Relaxed structures from a DFT study of the gas-phase reaction Ru(EtCp)(dmpd) + Si(OH)4 → Ru(OSi(OH)3)(EtCp) + Hdmpd; second reactant: a molecular model of a silanol, in a model with no Si-H, surface modeled: silica, Hdmpd: 2,4-dimethyl-1,3-pentadiene, dmpd: 2,4-dimethylpentadienyl

They can include metastable forms and fragments. Learned potentials proposed many of the starting structures.

A free molecule (7 C, 12 H, 4 O, 1 Ru and 1 Si atoms, singlet), relaxed in ωB97X-D3(BJ):
25
pbc="F F F"
Ru 0.862 -0.031 0.439
C -2.539 -0.324 -0.56
H -2.413 -1.318 -1.018
H -1.847 0.373 -1.058
H -3.57 0.004 -0.763
C -2.27 -0.358 0.944
H -2.987 -1.033 1.444
H -2.433 0.645 1.371
C -0.876 -0.795 1.303
C -0.046 -0.222 2.317
H -0.312 0.621 2.955
C 1.215 -0.922 2.316
H 2.07 -0.699 2.955
C 1.157 -1.955 1.334
H 1.957 -2.651 1.086
C -0.116 -1.862 0.686
H -0.459 -2.494 -0.134
O 0.454 1.782 -0.41
Si 1.346 1.667 -1.719
O 2.219 0.277 -1.275
H 2.438 -0.386 -1.934
O 0.658 1.275 -3.152
H 0.617 1.977 -3.808
O 2.324 2.943 -2.039
H 2.549 3.487 -1.277

The reactants' complex (14 C, 24 H, 4 O, 1 Ru and 1 Si atoms, singlet), relaxed in ωB97X-D3(BJ):
44
pbc="F F F"
Ru 0.64 0.529 0.267
C 0.663 -1.259 1.472
H 1.17 -2.15 1.085
H -0.298 -1.492 1.932
C 1.525 -0.268 2.041
C 3.007 -0.529 2.19
H 3.211 -1.011 3.161
H 3.598 0.397 2.132
H 3.352 -1.215 1.402
C 1.04 1.048 2.332
H 1.79 1.775 2.66
C -0.218 1.59 1.913
C -1.224 0.76 1.317
H -2.038 1.311 0.832
H -1.565 -0.152 1.808
C -0.388 3.093 1.955
H -0.914 3.39 2.877
H -0.997 3.432 1.104
H 0.579 3.619 1.923
C -2.369 1.066 -2.28
H -2.153 0.423 -3.148
H -3.307 1.602 -2.488
H -2.53 0.407 -1.414
C -1.23 2.05 -2.028
H -1.504 2.749 -1.22
H -1.076 2.673 -2.927
C 0.087 1.403 -1.68
C 1.242 2.09 -1.194
H 1.293 3.154 -0.965
C 2.306 1.147 -1.053
H 3.313 1.366 -0.698
C 1.81 -0.132 -1.441
H 2.366 -1.069 -1.451
C 0.438 0.019 -1.838
H -0.19 -0.77 -2.243
O -1.803 -1.94 -0.372
H -1.14 -1.254 -0.151
Si -1.259 -3.43 -0.709
O -2.529 -4.269 -1.321
H -3.166 -3.754 -1.825
O 0.008 -3.281 -1.742
H 0.531 -4.077 -1.876
O -0.7 -4.313 0.555
H -1.369 -4.731 1.105

The reactants' complex (14 C, 24 H, 4 O, 1 Ru and 1 Si atoms, singlet), relaxed in ωB97X-D3(BJ):
44
pbc="F F F"
Ru 0.719 0.487 0.312
C 0.592 -1.057 1.814
H 0.998 -2.045 1.572
H -0.378 -1.104 2.311
C 1.554 -0.07 2.197
C 3.008 -0.439 2.385
H 3.188 -0.754 3.427
H 3.682 0.401 2.157
H 3.272 -1.286 1.734
C 1.198 1.317 2.252
H 2.017 2.016 2.448
C -0.011 1.895 1.746
C -1.1 1.076 1.302
H -1.865 1.611 0.725
H -1.522 0.3 1.942
C -0.037 3.391 1.522
H -0.517 3.894 2.379
H -0.626 3.633 0.626
H 0.974 3.809 1.398
C -2.273 0.71 -2.267
H -2.106 -0.135 -2.953
H -3.177 1.241 -2.602
H -2.467 0.29 -1.269
C -1.071 1.651 -2.249
H -1.286 2.53 -1.619
H -0.896 2.044 -3.266
C 0.209 1.015 -1.772
C 1.397 1.72 -1.405
H 1.502 2.804 -1.373
C 2.41 0.766 -1.081
H 3.425 0.994 -0.758
C 1.848 -0.537 -1.234
H 2.359 -1.485 -1.068
C 0.487 -0.389 -1.671
H -0.183 -1.195 -1.963
O -1.808 -3.049 -2.251
H -2.702 -3.015 -2.604
Si -1.689 -3.22 -0.62
O -0.157 -3.74 -0.349
H 0.158 -4.429 -0.941
O -1.93 -1.872 0.244
H -1.198 -1.223 0.292
O -2.857 -4.29 -0.195
H -3.138 -4.258 0.724
